Relaxed surfaces of Ti6C5 (C2/m)

Miller indices refer to the conventional cell with roughly a = 5.2 Å, b = 9.0 Å, c = 5.2 Å, beta = 109.6°. A slab's termination, or an adsorbate's site, needn't be the most stable one. Unless it was free, the lattice is the bulk crystal's, which may come from another functional.

A (131) slab (25 C and 30 Ti atoms), relaxed in LDA:
55
Lattice="6.7416 0 0 2.7117 8.1074 0 0 0 23.3872" pbc="T T F"
C 2.722 1.344 7.442
C 5.383 2.712 7.377
C 1.361 4.067 7.413
C 6.753 6.761 7.387
C 2.717 8.091 7.387
Ti 4.756 0.69 7.458
Ti 7.391 2.008 7.531
Ti 3.363 3.251 7.522
Ti 6.177 4.681 7.493
Ti 8.68 6.152 7.519
Ti 4.796 7.546 7.525
C 3.387 3.365 9.546
Ti 1.38 4.06 9.503
C 8.767 6.096 9.545
Ti 2.624 1.397 9.611
C 7.408 2.025 9.568
Ti 5.444 2.788 9.576
C 6.081 4.726 9.551
Ti 4.028 5.39 9.641
Ti 6.721 6.664 9.586
C 4.746 7.441 9.553
Ti 2.774 8.077 9.555
Ti 4.753 7.449 11.622
C 0 0 11.694
C 2.698 1.359 11.702
Ti 7.384 1.932 11.7
C 5.402 2.706 11.694
Ti 3.449 3.331 11.68
Ti 6.004 4.776 11.707
C 4.051 5.402 11.693
Ti 2.069 6.175 11.687
C 6.755 6.748 11.685
Ti 4.701 0.659 11.765
Ti 5.426 2.718 13.746
Ti 6.68 0.03 13.832
C 4.708 0.666 13.835
Ti 2.732 1.443 13.802
C 0.687 2.011 13.842
C 3.372 3.381 13.836
C 6.066 4.742 13.841
Ti 4.009 5.319 13.812
C 2.046 6.082 13.819
Ti 6.829 6.71 13.777
Ti 8.073 4.047 13.885
Ti 4.658 0.562 15.862
Ti 0.773 1.955 15.868
Ti 3.277 3.426 15.895
Ti 6.091 4.857 15.865
Ti 2.062 6.1 15.856
C 6.731 6.763 15.945
Ti 4.697 7.418 15.929
C 6.736 0.017 16
C 2.7 1.346 16.001
C 8.092 4.041 15.974
C 4.071 5.396 16.01

A (10-1) slab (25 C and 30 Ti atoms), relaxed in LDA:
55
Lattice="6.0311 0 0 0 9.0368 0 0 0 23.4564" pbc="T T F"
C 1.518 1.519 7.42
C 4.517 1.505 7.446
C 4.531 4.518 7.424
C 1.518 7.518 7.42
C 4.517 7.532 7.446
Ti 3.003 0 7.455
Ti 5.968 2.93 7.522
Ti 5.968 6.107 7.522
Ti 0.004 0 7.583
Ti 3.07 2.916 7.558
Ti 3.07 6.121 7.558
Ti 4.528 4.518 9.5
C 0.003 0 9.594
Ti 1.463 1.561 9.586
Ti 4.571 1.565 9.64
C 3.014 2.999 9.577
C 6.03 3.013 9.579
C 3.014 6.038 9.577
C 6.03 6.024 9.579
Ti 1.463 7.476 9.586
Ti 4.571 7.472 9.64
Ti 1.51 4.518 9.687
Ti 0.004 0 11.64
C 1.507 1.508 11.728
C 4.523 1.512 11.728
Ti 0.045 2.944 11.748
Ti 2.969 2.944 11.709
C 1.507 4.518 11.728
Ti 0.045 6.093 11.748
Ti 2.969 6.093 11.709
C 1.507 7.529 11.728
C 4.523 7.525 11.728
Ti 3.01 0 11.817
Ti 4.475 1.565 13.817
Ti 1.505 4.518 13.769
Ti 4.475 7.472 13.817
C 3.011 0 13.863
Ti 1.552 1.561 13.871
C 0 2.999 13.879
C 3.015 3.013 13.877
C 0 6.038 13.879
C 3.015 6.024 13.877
Ti 1.552 7.476 13.871
Ti 4.517 4.518 13.956
Ti 3.011 0 15.874
Ti 3.078 2.93 15.935
Ti 5.975 2.916 15.898
Ti 3.078 6.107 15.935
Ti 5.975 6.121 15.898
Ti 0.012 0 16.002
C 1.497 1.519 16.036
C 4.529 1.505 16.01
C 4.514 4.518 16.032
C 1.497 7.518 16.036
C 4.529 7.532 16.01
